Relaxed crystal structures

BaCu(SeO3)2 (C2/c), relaxed in r2SCAN:
{"group": "C2/c", "cell": {"a": 8.154, "b": 5.153, "c": 15.821, "beta": 90.71}, "sites": [["Ba", "4e", 0, 0.0242, 0.25], ["Cu", "4a", 0, 0, 0], ["Se", "8f", 0.14, 0.494, 0.4098], ["O", "8f", 0.0251, 0.2878, 0.0794], ["O", "8f", 0.042, 0.2116, 0.9033], ["O", "8f", 0.1829, 0.4538, 0.3072]]}

Ra2CuWO6 (I4/mmm), relaxed in r2SCAN:
{"group": "I4/mmm", "cell": {"a": 5.584, "c": 9.117}, "sites": [["Ra", "4d", 0, 0.5, 0.25], ["Cu", "2a", 0, 0, 0], ["W", "2b", 0, 0, 0.5], ["O", "4e", 0, 0, 0.2905], ["O", "8h", 0.2538, 0.2538, 0]]}

CuMgGeO4 (Imma), relaxed in r2SCAN:
{"group": "Imma", "cell": {"a": 5.726, "b": 5.73, "c": 8.688}, "sites": [["Cu", "4a", 0, 0, 0], ["Mg", "4d", 0.25, 0.25, 0.75], ["Ge", "4e", 0, 0.25, 0.3808], ["O", "8h", 0, -0.0012, 0.2674], ["O", "8i", 0.2412, 0.25, -0.0025]]}

Ra2CuTeO6 (I4/mmm), relaxed in r2SCAN:
{"group": "I4/mmm", "cell": {"a": 5.634, "c": 9.089}, "sites": [["Ra", "4d", 0, 0.5, 0.25], ["Cu", "2a", 0, 0, 0], ["Te", "2b", 0, 0, 0.5], ["O", "4e", 0, 0, 0.2902], ["O", "8h", 0.2523, 0.2523, 0]]}
